Relaxed structures from a DFT study of an O vacancy in amorphous In-Ga-Zn oxide (In:Ga:Zn = 2:1:1)

They can include metastable forms and reference structures, such as a clean host or a free molecule. Learned potentials proposed many of the starting structures, and made any amorphous part.

A periodic cell (Ga18In36O98Zn18, charge +2), relaxed in r2SCAN:
170
Lattice="13.0108 0 0 0 13.0108 0 0 0 13.0108" pbc="T T T"
O 7.273 3.226 0.058
Zn 8.057 4.994 0.183
O 8.922 6.801 0.211
Zn 3.789 3.288 0.291
In 11.542 0.102 0.516
O 11.684 6.999 0.458
In 1.715 11.058 0.618
O 5.455 0.834 0.82
Ga 7.183 1.54 0.819
O 12.879 4.072 0.757
O 6.314 7.373 0.776
Zn 10.253 10.34 0.982
O 4.309 4.905 1.119
Ga 0.184 5.897 1.155
Zn 2.629 7.795 1.162
Zn 11.087 3.297 1.422
O 9.595 4.622 1.425
O 2.801 2.267 1.527
O 3.177 9.672 1.545
Zn 0.916 2.587 1.822
Zn 5.186 10.423 1.771
O 10.383 12.071 1.9
In 3.58 0.419 1.993
O 12.828 0.935 1.957
In 10.225 6.707 2.044
O 12.834 10.658 2.013
O 1.672 6.461 2.186
O 8.228 1.567 2.33
O 10.097 9.032 2.513
O 1.973 12.036 2.541
In 6.845 7.421 2.737
Ga 4.902 4.779 2.824
Ga 0.129 12.351 2.796
In 8.625 3.534 2.949
O 12.126 6.01 2.865
Zn 9.158 0.041 3.012
O 6.578 3.999 3.026
O 6.286 9.394 2.984
O 4.596 11.811 3.039
O 10.748 3.09 3.382
O 8.574 6.495 3.394
Zn 11.912 9.742 3.436
O 5.146 6.518 3.518
In 2.894 10.358 3.546
O 1.016 3.455 3.568
Ga 9.198 10.05 3.818
O 8.137 11.557 3.863
In 0.91 6.963 4
O 2.702 8.289 3.994
O 4.134 3.765 4.135
O 2.967 1.022 4.24
In 12.212 4.335 4.267
Ga 2.55 2.873 4.375
Zn 6.061 3.012 4.614
O 0.025 8.719 4.601
O 12.958 12.323 4.597
Ga 4.141 7.491 4.713
Ga 6.479 9.992 4.695
O 10.655 10.34 4.925
O 8.625 3.897 5.047
O 8.103 9.073 5.032
In 4.637 12.837 5.035
O 9.703 0.569 5.097
Ga 8.84 5.784 5.116
O 6.275 1.16 5.158
Zn 1.685 12.868 5.27
O 10.616 5.981 5.436
O 3.073 11.299 5.419
O 0.289 5.733 5.618
O 5.22 8.81 5.556
In 10.13 2.543 5.732
In 7.789 12.732 5.746
O 6.064 11.388 5.778
In 11.299 12.136 5.811
O 12.054 3.173 6.052
O 2.386 3.188 6.224
O 7.573 6.217 6.34
O 4.009 6.494 6.263
Ga 0.533 9.119 6.296
O 5.835 3.638 6.476
Ga 11.713 6.502 6.781
O 2.288 8.909 6.772
In 9.099 9.409 6.82
In 3.968 4.517 7.046
O 1.134 0.255 7.05
O 4.14 0.421 7.077
In 5.971 7.36 7.054
In 4 10.198 7.053
O 12.588 10.515 7.064
O 9.088 11.469 7.057
In 0.627 4.149 7.154
In 5.564 1.814 7.51
O 12.943 7.75 7.458
O 11.324 0.171 7.651
O 7.26 0.562 7.734
O 9.212 2.94 7.676
In 7.367 4.559 7.703
O 10.296 7.989 7.721
In 2.519 1.543 7.827
In 2.74 7.322 8.016
O 2.269 5.303 8.142
O 7.475 8.606 8.109
O 11.921 5.219 8.176
O 4.667 8.482 8.327
In 0.791 11.696 8.323
O 5.654 5.716 8.392
Ga 10.036 12.208 8.509
O 3.896 2.961 8.589
O 5.431 10.992 8.585
O 0.974 2.726 8.703
O 2.692 10.871 8.736
Zn 12.458 1.425 8.79
Ga 8.272 1.828 8.848
In 11.882 9.01 8.804
O 6.662 2.862 9.019
O 8.753 5.442 9.017
Zn 8.822 7.323 8.958
Zn 7.004 12.211 9.117
In 10.277 4.042 9.312
Ga 6.25 9.416 9.312
O 10.599 10.644 9.312
O 8.988 0.238 9.595
Zn 12.697 5.966 9.807
Ga 4.114 11.731 9.768
O 0.292 10.196 9.853
O 0.181 12.948 9.893
O 2.122 7.846 9.98
O 3.201 0.331 10.102
O 11.415 2.415 10.103
In 2.605 3.792 10.088
Zn 5.438 6.29 10.199
O 7.586 10.648 10.224
Ga 2.053 9.673 10.35
O 8.696 2.82 10.493
O 11.964 7.656 10.479
O 5.717 12.559 10.723
O 1.055 5.106 10.796
O 9.063 8.107 10.77
O 5.962 8.307 10.845
O 3.753 5.468 10.899
O 11.178 4.975 11.024
O 3.724 10.307 10.967
In 6.608 3.442 11.081
In 9.594 10.24 11.067
Zn 12.267 11.497 11.063
In 1.527 0.513 11.432
In 9.746 1.273 11.406
Ga 2.328 6.557 11.363
O 1.528 2.558 11.593
O 4.579 2.821 11.587
O 6.601 5.485 11.618
In 12.609 3.458 11.667
In 10.394 6.733 11.722
O 10.584 12.366 11.724
In 4.53 0.773 11.891
Ga 4.627 9.114 12.011
O 1.469 9.626 12.178
In 7.069 11.638 12.157
In 12.796 8.472 12.301
In 7.569 8.23 12.388
O 11.264 9.854 12.351
O 7.987 0.45 12.535
O 3.76 7.595 12.541
O 0.28 12.289 12.598
O 1.175 6.924 12.781
O 11.105 2.092 12.876
Zn 5.114 6.084 12.883
O 8.487 10.135 12.876
O 2.992 12.744 12.941
O 5.726 10.241 12.977

A periodic cell (Ga18In36O98Zn18, charge +2), relaxed in HSE06:
170
Lattice="13.0108 0 0 0 13.0108 0 0 0 13.0108" pbc="T T T"
O 7.301 3.207 0.066
Zn 8.073 4.97 0.203
O 8.924 6.777 0.203
Zn 3.902 3.256 0.336
In 11.561 0.108 0.492
O 11.672 7.019 0.465
In 1.704 11.062 0.629
O 12.873 4.082 0.728
O 5.451 0.845 0.848
Ga 7.185 1.524 0.829
O 6.332 7.409 0.783
Zn 10.244 10.349 0.985
Ga 0.164 5.906 1.136
Zn 2.601 7.819 1.117
O 4.38 4.887 1.154
Zn 11.079 3.301 1.396
O 2.833 2.254 1.525
O 9.589 4.628 1.464
O 3.168 9.68 1.548
Zn 0.946 2.592 1.777
Zn 5.201 10.432 1.781
O 12.861 0.936 1.908
O 10.393 12.096 1.865
In 3.58 0.404 2.005
O 12.845 10.689 2.002
In 10.218 6.704 2.055
O 1.627 6.512 2.161
O 8.24 1.566 2.328
O 10.098 9.055 2.533
O 1.982 12.026 2.564
In 6.847 7.449 2.738
Ga 0.142 12.374 2.784
Ga 4.959 4.784 2.858
O 12.112 5.993 2.853
Zn 9.165 0.033 3
In 8.651 3.509 2.973
O 6.288 9.404 3.014
O 4.595 11.811 3.05
O 6.619 3.994 3.074
O 10.774 3.068 3.354
O 8.566 6.541 3.395
Zn 11.922 9.774 3.429
O 1.045 3.447 3.534
O 5.172 6.529 3.529
In 2.913 10.351 3.545
Ga 9.226 10.07 3.858
O 8.164 11.573 3.88
In 0.895 6.988 3.979
O 2.716 8.287 4.003
O 4.156 3.757 4.131
O 2.991 1.019 4.246
In 12.245 4.296 4.207
Ga 2.575 2.866 4.34
Zn 6.052 2.981 4.634
O 0.052 8.748 4.585
O 12.958 12.384 4.578
Ga 4.153 7.493 4.719
Ga 6.485 9.989 4.723
O 10.699 10.418 4.902
O 8.691 3.929 5.044
In 4.66 12.829 5.043
O 9.708 0.595 5.139
O 6.296 1.132 5.131
Ga 8.829 5.818 5.117
O 8.124 9.11 5.069
Zn 1.709 12.831 5.25
O 10.58 6.112 5.426
O 3.105 11.277 5.42
O 0.274 5.734 5.572
O 5.229 8.805 5.577
In 10.134 2.557 5.759
O 6.087 11.396 5.784
In 11.329 12.181 5.806
In 7.798 12.744 5.752
O 12.046 3.214 6.015
O 2.379 3.219 6.183
O 7.534 6.195 6.334
O 4.016 6.487 6.258
Ga 0.523 9.125 6.295
O 5.82 3.611 6.504
Ga 11.745 6.478 6.731
O 2.27 8.894 6.787
In 9.023 9.432 6.891
O 1.156 0.221 7.034
In 3.966 4.523 7.048
O 4.134 0.466 7.051
In 0.615 4.169 7.122
In 5.953 7.345 7.067
In 3.978 10.173 7.071
O 12.617 10.53 7.077
O 9.051 11.474 7.102
O 12.889 7.766 7.431
O 11.319 0.177 7.645
In 5.542 1.82 7.571
O 7.234 0.575 7.749
In 2.49 1.593 7.703
O 9.202 2.939 7.685
In 7.343 4.56 7.711
O 10.247 8.086 7.794
In 2.745 7.318 8.018
O 11.911 5.219 8.142
O 2.251 5.314 8.099
O 7.432 8.578 8.128
O 4.643 8.462 8.329
In 0.825 11.691 8.332
O 5.629 5.703 8.391
Ga 10.042 12.219 8.514
O 0.963 2.731 8.636
O 3.849 2.958 8.579
O 5.42 10.965 8.597
O 2.703 10.858 8.743
Zn 12.46 1.424 8.808
In 11.877 9.035 8.798
Ga 8.261 1.829 8.853
O 6.658 2.873 9.042
O 8.738 5.43 9.002
Zn 8.825 7.314 8.973
Zn 7.001 12.193 9.109
In 10.249 4.039 9.318
Ga 6.232 9.399 9.329
O 10.646 10.696 9.361
O 8.988 0.249 9.59
Zn 12.652 5.975 9.783
Ga 4.116 11.697 9.796
O 0.308 10.182 9.856
O 0.202 12.944 9.878
In 2.532 3.772 10.05
O 2.113 7.826 9.974
O 11.408 2.441 10.086
O 3.226 0.281 10.176
Zn 5.394 6.224 10.212
O 7.604 10.633 10.213
Ga 2.048 9.644 10.37
O 8.687 2.806 10.503
O 11.952 7.67 10.474
O 5.726 12.522 10.739
O 1.006 5.089 10.758
O 9.067 8.095 10.787
O 3.692 5.418 10.87
O 5.968 8.306 10.863
O 11.147 4.987 11.013
O 3.72 10.263 10.97
Zn 12.254 11.514 11.033
In 6.612 3.42 11.108
In 9.598 10.217 11.063
Ga 2.291 6.52 11.337
In 1.539 0.498 11.431
In 9.718 1.26 11.418
O 1.476 2.536 11.533
O 4.639 2.758 11.627
In 12.581 3.459 11.647
O 6.562 5.459 11.63
In 10.404 6.742 11.735
O 10.585 12.384 11.729
In 4.543 0.721 11.919
Ga 4.639 9.099 12.03
In 7.082 11.61 12.142
O 1.465 9.61 12.203
In 12.786 8.479 12.283
In 7.585 8.21 12.38
O 11.251 9.846 12.351
O 7.969 0.426 12.542
O 3.766 7.573 12.532
O 0.289 12.281 12.575
O 1.149 6.911 12.744
O 11.094 2.09 12.854
Zn 5.127 6.105 12.926
O 8.481 10.115 12.857
O 5.71 10.265 12.979
O 2.989 12.734 12.975

A periodic cell (Ga18In36O98Zn18, charge +2), relaxed in r2SCAN:
170
Lattice="13.0108 0 0 0 13.0108 0 0 0 13.0108" pbc="T T T"
Zn 5.121 6.194 0.044
O 7.27 3.235 0.114
Zn 8.024 5.027 0.186
O 8.878 6.824 0.208
O 5.736 10.524 0.296
Zn 3.891 3.342 0.374
O 11.642 6.963 0.436
In 11.583 0.065 0.538
In 1.667 11.056 0.604
O 12.846 4.045 0.745
O 5.433 0.866 0.799
Ga 7.162 1.528 0.798
O 6.265 7.585 0.865
Zn 10.229 10.333 0.937
Ga 0.109 5.867 1.161
Zn 2.561 7.673 1.178
O 4.348 4.95 1.267
O 3.185 9.597 1.29
Zn 11.05 3.295 1.408
O 9.562 4.636 1.42
O 2.862 2.347 1.626
Zn 0.931 2.583 1.757
O 12.971 0.858 1.919
O 10.4 12.042 1.883
In 3.593 0.437 1.986
In 10.164 6.731 2.04
O 12.868 10.683 1.966
Zn 6.266 11.02 2.119
O 1.607 6.385 2.215
O 8.171 1.527 2.334
O 10.118 8.968 2.452
O 2.134 11.904 2.549
In 6.741 7.51 2.819
Ga 0.291 12.311 2.81
In 8.553 3.512 2.867
O 12.052 5.989 2.857
Zn 9.111 12.991 2.928
Ga 4.839 4.758 3.013
O 4.81 12.002 3.04
O 6.472 3.894 3.1
O 5.791 9.385 3.21
O 7.943 11.332 3.183
In 3.423 10.288 3.328
O 10.654 3.059 3.369
O 8.478 6.513 3.404
Zn 11.928 9.782 3.385
O 0.91 3.396 3.526
O 5.183 6.489 3.695
Ga 9.16 10.033 3.67
O 2.756 8.316 3.914
In 0.862 6.955 4.001
O 2.987 0.991 4.214
In 12.14 4.303 4.237
Ga 2.443 2.802 4.319
O 3.864 4.002 4.373
O 12.929 8.667 4.6
O 0.03 12.257 4.592
O 10.587 10.481 4.735
Zn 6.433 3.102 4.835
Ga 4.104 7.508 4.793
Ga 6.4 9.91 4.864
O 9.63 0.505 5.033
O 8.488 3.841 4.998
O 8.092 9.123 4.971
Ga 8.735 5.758 5.116
In 4.724 12.895 5.052
O 6.361 1.22 5.248
Zn 1.832 12.637 5.248
O 3.303 11.195 5.333
O 10.519 5.878 5.441
O 0.213 5.694 5.594
In 10.037 2.518 5.7
O 6.247 11.463 5.745
O 5.187 8.787 5.754
In 11.356 12.121 5.776
In 7.81 12.846 5.919
O 11.952 3.13 6.016
O 2.175 3.031 6.178
O 3.963 6.485 6.33
Ga 0.466 9.074 6.284
O 7.525 6.194 6.39
O 5.785 3.684 6.567
In 3.767 4.41 6.714
Ga 11.647 6.451 6.746
O 2.209 8.86 6.802
In 8.985 9.411 6.847
O 1.218 0.034 7.012
O 4.14 0.443 7.046
O 12.522 10.483 7.038
In 0.511 4.076 7.145
In 3.903 10.139 7.139
O 9.077 11.468 7.053
In 5.904 7.307 7.187
O 12.855 7.706 7.436
O 11.29 0.181 7.591
In 5.48 1.866 7.63
O 9.13 2.923 7.676
O 10.215 7.995 7.689
In 2.436 1.475 7.782
In 7.301 4.596 7.846
O 7.177 0.583 7.851
O 2.197 5.222 8.05
In 2.694 7.246 8.061
O 7.406 8.633 8.131
O 11.859 5.178 8.161
O 4.56 8.441 8.428
In 0.764 11.592 8.362
O 3.788 2.957 8.491
Ga 10.041 12.206 8.502
O 5.743 5.792 8.601
O 5.367 10.949 8.637
O 0.891 2.643 8.67
Zn 12.388 1.375 8.805
In 11.819 8.969 8.797
Ga 8.23 1.836 8.92
O 2.674 10.784 8.871
Zn 8.763 7.335 8.969
O 6.614 2.88 9.114
O 8.763 5.45 9.092
Zn 6.935 12.178 9.14
In 10.248 4.013 9.326
O 10.578 10.638 9.3
Ga 6.165 9.378 9.41
O 9.025 0.254 9.591
Zn 12.661 5.939 9.783
O 0.262 10.113 9.854
Ga 4.096 11.662 9.902
O 0.132 12.895 9.868
In 2.579 3.818 10.018
O 2.054 7.797 10.006
O 3.183 0.292 10.108
O 11.377 2.384 10.121
O 7.565 10.666 10.238
Zn 5.386 6.441 10.359
Ga 2.082 9.615 10.412
O 8.675 2.82 10.54
O 11.916 7.611 10.457
O 1.022 5.087 10.766
O 9.069 8.118 10.758
O 5.68 12.563 10.751
O 3.716 5.464 10.884
O 5.997 8.299 10.904
O 11.156 4.945 11.033
In 6.575 3.501 11.149
In 9.567 10.247 11.062
Zn 12.243 11.428 11.067
O 3.737 10.281 11.17
In 1.488 0.505 11.391
In 9.754 1.249 11.425
Ga 2.319 6.537 11.392
O 1.507 2.545 11.547
O 4.57 2.852 11.634
In 12.604 3.447 11.65
In 10.343 6.703 11.704
O 10.575 12.336 11.744
O 6.565 5.521 11.781
In 4.48 0.801 11.892
In 7.049 11.647 12.145
O 1.404 9.598 12.181
In 12.758 8.417 12.268
O 11.25 9.827 12.326
In 7.528 8.23 12.358
O 7.986 0.449 12.53
O 3.768 7.604 12.6
O 0.269 12.262 12.55
Ga 4.354 9.405 12.724
O 1.145 6.876 12.796
O 11.11 2.051 12.907
O 8.46 10.127 12.875
O 2.936 12.804 12.955

A periodic cell (Ga18In36O98Zn18, charge +2), relaxed in HSE06:
170
Lattice="13.0108 0 0 0 13.0108 0 0 0 13.0108" pbc="T T T"
O 7.289 3.212 0.121
Zn 5.114 6.197 0.068
Zn 8.01 5.024 0.201
O 8.894 6.813 0.198
O 5.745 10.506 0.296
Zn 3.946 3.312 0.409
O 11.642 6.983 0.438
In 11.593 0.08 0.513
In 1.65 11.065 0.609
O 12.839 4.056 0.721
O 5.435 0.85 0.829
Ga 7.163 1.511 0.806
O 6.313 7.543 0.872
Zn 10.22 10.341 0.936
Ga 0.093 5.876 1.143
Zn 2.536 7.696 1.146
O 4.383 4.928 1.29
O 3.169 9.62 1.294
Zn 11.032 3.312 1.379
O 9.536 4.645 1.449
O 2.875 2.325 1.638
Zn 0.942 2.583 1.735
O 10.415 12.062 1.848
O 12.976 0.863 1.886
In 3.595 0.419 1.999
In 10.155 6.734 2.043
O 12.881 10.705 1.969
Zn 6.26 11.003 2.133
O 1.567 6.432 2.197
O 8.184 1.521 2.329
O 10.123 8.977 2.465
O 2.127 11.91 2.563
O 12.036 5.977 2.846
In 6.747 7.503 2.822
Ga 0.284 12.335 2.804
In 8.57 3.486 2.883
Zn 9.109 12.971 2.906
Ga 4.875 4.76 3.032
O 6.504 3.907 3.137
O 4.794 11.974 3.055
O 5.836 9.365 3.225
O 7.965 11.316 3.158
O 10.672 3.053 3.342
In 3.394 10.299 3.339
O 8.484 6.553 3.42
Zn 11.929 9.798 3.377
O 0.933 3.394 3.505
O 5.187 6.498 3.692
Ga 9.174 10.037 3.696
O 2.769 8.33 3.919
In 0.836 6.97 3.981
O 3.014 0.991 4.219
In 12.161 4.274 4.193
Ga 2.469 2.8 4.287
O 3.881 4.001 4.372
O 12.954 8.688 4.588
O 0.032 12.323 4.584
O 10.614 10.553 4.701
Ga 4.116 7.52 4.789
Zn 6.45 3.083 4.86
Ga 6.41 9.91 4.877
O 8.521 3.846 4.999
O 8.116 9.164 5.016
O 9.633 0.526 5.085
Ga 8.728 5.769 5.121
In 4.746 12.893 5.059
O 6.389 1.194 5.203
Zn 1.847 12.627 5.239
O 10.499 5.933 5.443
O 3.321 11.19 5.352
O 0.207 5.692 5.556
In 10.041 2.527 5.722
O 6.272 11.473 5.735
O 5.194 8.789 5.761
In 11.381 12.149 5.776
In 7.813 12.865 5.948
O 11.946 3.16 5.986
O 2.174 3.056 6.144
O 3.971 6.485 6.316
Ga 0.458 9.075 6.284
O 7.49 6.171 6.38
O 5.772 3.662 6.588
In 3.767 4.416 6.691
Ga 11.686 6.413 6.705
O 2.194 8.844 6.816
In 8.927 9.442 6.909
O 1.247 0.012 7.014
O 4.144 0.494 7.024
O 12.547 10.497 7.038
In 0.509 4.08 7.119
O 9.045 11.482 7.1
In 5.895 7.303 7.187
In 3.884 10.119 7.151
O 12.8 7.719 7.41
O 11.304 0.169 7.595
In 2.42 1.508 7.699
In 5.455 1.885 7.693
O 9.137 2.912 7.684
O 10.171 8.084 7.753
O 7.147 0.601 7.87
In 7.274 4.606 7.858
O 2.193 5.231 8.009
O 11.864 5.169 8.136
In 2.71 7.24 8.059
O 7.371 8.616 8.141
O 4.544 8.432 8.418
In 0.781 11.589 8.368
O 3.751 2.96 8.488
Ga 10.05 12.216 8.513
O 0.889 2.646 8.619
O 5.727 5.799 8.597
O 5.359 10.93 8.651
Zn 12.396 1.374 8.825
In 11.811 8.986 8.793
Ga 8.225 1.842 8.921
O 2.676 10.774 8.879
Zn 8.767 7.329 8.981
O 6.614 2.9 9.133
O 8.759 5.438 9.063
Zn 6.929 12.17 9.149
In 10.231 4.011 9.326
O 10.615 10.677 9.342
Ga 6.157 9.364 9.421
O 9.022 0.264 9.584
Zn 12.626 5.946 9.765
O 0.27 10.103 9.846
Ga 4.097 11.639 9.921
O 0.158 12.893 9.862
In 2.529 3.815 9.987
O 2.061 7.787 9.997
O 11.374 2.406 10.108
O 3.208 0.26 10.165
O 7.577 10.653 10.236
Zn 5.373 6.408 10.371
Ga 2.077 9.6 10.418
O 8.67 2.807 10.546
O 11.911 7.623 10.454
O 0.993 5.081 10.733
O 9.073 8.103 10.773
O 5.686 12.528 10.775
O 3.679 5.434 10.878
O 6.017 8.271 10.897
O 11.138 4.955 11.021
In 9.569 10.218 11.056
Zn 12.233 11.441 11.05
In 6.576 3.475 11.176
O 3.731 10.259 11.175
In 1.504 0.501 11.39
In 9.729 1.24 11.432
Ga 2.285 6.509 11.366
O 1.468 2.537 11.498
In 12.581 3.448 11.635
O 4.614 2.794 11.677
In 10.355 6.71 11.714
O 10.578 12.358 11.745
O 6.542 5.486 11.79
In 4.495 0.756 11.923
In 7.06 11.616 12.142
O 1.394 9.6 12.189
In 12.752 8.428 12.252
O 11.246 9.831 12.32
In 7.532 8.212 12.357
O 7.969 0.424 12.535
O 0.277 12.27 12.535
O 3.782 7.611 12.616
Ga 4.339 9.415 12.741
O 1.132 6.874 12.768
O 11.096 2.057 12.886
O 8.46 10.105 12.856
O 2.934 12.795 12.98

A periodic cell (Ga18In36O98Zn18, charge +2), relaxed in r2SCAN:
170
Lattice="13.0108 0 0 0 13.0108 0 0 0 13.0108" pbc="T T T"
O 3.038 12.688 -0.001
Zn 5.114 6.21 0.135
O 7.255 3.249 0.215
Zn 8.04 5.053 0.238
In 12.107 0.591 0.258
O 8.927 6.833 0.265
O 11.663 6.984 0.468
Zn 10.057 11.046 0.476
Zn 4.468 3.132 0.624
O 12.851 4.145 0.661
In 1.795 10.848 0.663
O 5.355 1.139 0.946
Ga 7.186 1.516 0.924
Ga 0.171 5.944 1.013
O 6.323 7.522 0.95
O 4.499 4.886 1.319
Zn 1.254 3.076 1.42
Zn 11.105 3.443 1.418
O 0.616 9.146 1.435
O 9.58 4.684 1.46
Zn 2.452 7.983 1.481
O 2.965 2.365 1.615
O 3.38 9.77 1.691
Zn 5.294 10.491 1.85
In 3.425 0.41 2.057
O 1.68 6.289 2.057
In 10.26 6.708 2.113
O 11.792 0.487 2.248
O 9.501 11.644 2.204
O 8.319 1.546 2.361
O 10.448 8.762 2.612
O 1.619 11.911 2.58
Zn 9.876 0.489 2.868
In 8.609 3.548 2.896
O 12.131 5.847 2.851
In 6.997 7.595 2.902
Zn 12.406 9.159 2.883
O 6.658 9.651 2.954
Ga 4.95 4.899 3.076
O 4.525 11.91 3.075
O 6.531 3.953 3.187
Ga 12.915 12.39 3.157
O 10.69 2.983 3.327
O 0.949 3.313 3.37
Ga 10.037 10.37 3.387
O 8.596 6.426 3.502
O 5.255 6.684 3.621
In 2.958 10.382 3.693
O 11.876 10.922 3.664
O 2.524 8.175 3.811
In 0.888 6.702 3.915
O 3.034 1.083 4.203
In 12.206 4.137 4.222
Ga 2.473 2.887 4.275
O 3.801 4.209 4.345
O 12.854 8.352 4.604
Ga 4.021 7.595 4.651
Ga 6.319 9.957 4.712
O 12.938 0.051 4.839
Zn 6.588 3.09 4.874
O 8.592 3.75 5.04
O 9.719 0.519 5.058
O 4.579 9.354 5.069
In 4.701 12.939 5.052
Ga 8.879 5.662 5.19
O 9.628 10.657 5.169
O 6.366 1.237 5.292
Zn 1.714 0.111 5.463
O 10.663 5.693 5.497
O 7.271 8.608 5.51
O 2.968 11.514 5.474
O 6.319 11.556 5.525
O 0.371 5.497 5.595
In 11.381 11.965 5.706
In 10.122 2.46 5.836
In 7.908 12.84 5.892
O 12.053 3.035 6.046
O 2.263 3.006 6.158
O 4.149 6.61 6.21
Ga 0.42 8.959 6.203
O 5.832 3.74 6.532
O 7.706 6.071 6.484
In 3.836 4.46 6.586
Ga 11.914 6.231 6.685
O 2.18 8.861 6.729
In 8.786 9.469 6.741
O 12.538 10.466 6.841
In 6.115 7.377 6.97
In 3.788 10.272 7.029
O 4.208 0.435 7.121
In 0.617 3.901 7.199
O 1.129 0.292 7.299
O 12.811 7.661 7.411
O 8.659 11.472 7.497
O 11.315 0.004 7.605
In 5.58 1.901 7.554
O 7.273 0.68 7.819
O 9.235 2.877 7.751
O 10.093 8.241 7.775
In 7.284 4.61 7.935
O 2.344 5.285 7.956
In 2.882 7.303 7.953
In 2.619 1.401 8.132
O 4.664 8.569 8.111
O 12.042 5.099 8.213
O 7.399 8.564 8.252
In 0.606 11.606 8.287
O 3.919 3.03 8.466
O 5.734 5.925 8.507
O 5.383 11.022 8.469
Ga 10.014 12.208 8.578
O 2.634 10.968 8.725
Zn 12.494 1.303 8.806
In 11.789 8.885 8.804
Zn 7.093 12.024 8.814
O 1.065 2.642 8.86
Zn 8.79 7.265 8.883
Ga 8.275 1.833 8.987
O 6.655 2.913 9.12
O 8.796 5.402 9.147
In 10.329 4.01 9.306
Ga 6.086 9.386 9.295
O 10.723 10.755 9.476
O 9.05 0.258 9.73
O 0.291 10.042 9.663
Ga 4.152 11.767 9.728
In 2.74 4.129 9.795
O 2.261 7.817 9.901
O 11.41 2.339 10.037
Zn 12.753 5.914 9.953
O 0.078 12.796 9.997
O 3.156 0.373 10.127
O 7.483 10.607 10.142
Ga 2.076 9.659 10.197
Zn 5.518 6.369 10.323
O 11.955 7.619 10.518
O 8.672 2.824 10.613
O 5.641 12.601 10.682
O 1.015 4.71 10.766
O 8.961 7.919 10.776
In 9.441 9.934 10.838
O 3.828 10.243 10.798
O 3.766 5.606 10.899
O 5.89 8.334 10.916
O 11.18 4.951 11.022
Zn 12.101 11.378 11.111
In 6.638 3.472 11.198
In 1.535 0.236 11.463
Ga 2.513 6.811 11.491
In 9.614 1.244 11.587
In 12.546 3.371 11.591
O 4.654 2.822 11.673
O 6.57 5.529 11.803
In 10.413 6.699 11.761
In 4.55 0.781 11.957
O 1.582 9.624 11.985
In 7.009 11.614 11.998
Ga 4.586 9.196 12.09
O 11.175 9.897 12.203
O 10.634 12.51 12.181
In 7.536 8.176 12.44
O 0.712 1.835 12.495
O 1.04 6.823 12.527
In 12.818 8.584 12.467
O 7.823 0.431 12.567
O 3.722 7.692 12.732
O 8.421 10.15 12.676
O 0.317 11.992 12.685
O 10.935 2.299 12.873
O 5.64 10.392 12.997
